Relaxed structures: BaSn2PAs

Hydrostatic pressure was applied to BaSn2PAs. The atoms and the lattice relaxed at each pressure.

BaSn2PAs (P4mm), unstable to distortion according to a learned potential, relaxed in r2SCAN (VASP):
{"group": "P4mm", "cell": {"a": 5.156, "c": 6.414}, "sites": [["As", "1a", 0, 0, 0.7675], ["Ba", "1b", 0.5, 0.5, 0.9735], ["P", "1b", 0.5, 0.5, 0.4566], ["Sn", "2c", 0, 0.5, 0.5513]]}

BaSn2PAs (P4mm), unstable to distortion according to a learned potential, relaxed in PBEsol (VASP):
{"group": "P4mm", "cell": {"a": 5.108, "c": 6.349}, "sites": [["As", "1a", 0, 0, 0.7712], ["Ba", "1b", 0.5, 0.5, 0.9699], ["P", "1b", 0.5, 0.5, 0.4532], ["Sn", "2c", 0, 0.5, 0.553]]}

BaSn2PAs (P4mm), at 1.5 GPa, relaxed in r2SCAN (VASP):
{"group": "P4mm", "cell": {"a": 5.099, "c": 6.3}, "sites": [["As", "1a", 0, 0, 0.7719], ["Ba", "1b", 0.5, 0.5, 0.9743], ["P", "1b", 0.5, 0.5, 0.4562], ["Sn", "2c", 0, 0.5, 0.5489]]}

BaSn2PAs (P4mm), at 1.5 GPa, relaxed in PBEsol (VASP):
{"group": "P4mm", "cell": {"a": 5.051, "c": 6.235}, "sites": [["As", "1a", 0, 0, 0.7762], ["Ba", "1b", 0.5, 0.5, 0.9704], ["P", "1b", 0.5, 0.5, 0.4525], ["Sn", "2c", 0, 0.5, 0.5505]]}

BaSn2PAs (P4mm), at 3 GPa, relaxed in r2SCAN (VASP):
{"group": "P4mm", "cell": {"a": 5.049, "c": 6.207}, "sites": [["As", "1a", 0, 0, 0.7756], ["Ba", "1b", 0.5, 0.5, 0.9749], ["P", "1b", 0.5, 0.5, 0.4557], ["Sn", "2c", 0, 0.5, 0.547]]}

BaSn2PAs (P4mm), at 3 GPa, relaxed in PBEsol (VASP):
{"group": "P4mm", "cell": {"a": 5.002, "c": 6.142}, "sites": [["As", "1a", 0, 0, 0.7806], ["Ba", "1b", 0.5, 0.5, 0.9707], ["P", "1b", 0.5, 0.5, 0.4519], ["Sn", "2c", 0, 0.5, 0.5485]]}

BaSn2PAs (P4mm), at 6 GPa, relaxed in r2SCAN (VASP):
{"group": "P4mm", "cell": {"a": 4.966, "c": 6.052}, "sites": [["As", "1a", 0, 0, 0.782], ["Ba", "1b", 0.5, 0.5, 0.9755], ["P", "1b", 0.5, 0.5, 0.4558], ["Sn", "2c", 0, 0.5, 0.5434]]}

BaSn2PAs (P4mm), at 6 GPa, relaxed in PBEsol (VASP):
{"group": "P4mm", "cell": {"a": 4.92, "c": 5.993}, "sites": [["As", "1a", 0, 0, 0.7882], ["Ba", "1b", 0.5, 0.5, 0.9706], ["P", "1b", 0.5, 0.5, 0.451], ["Sn", "2c", 0, 0.5, 0.5452]]}
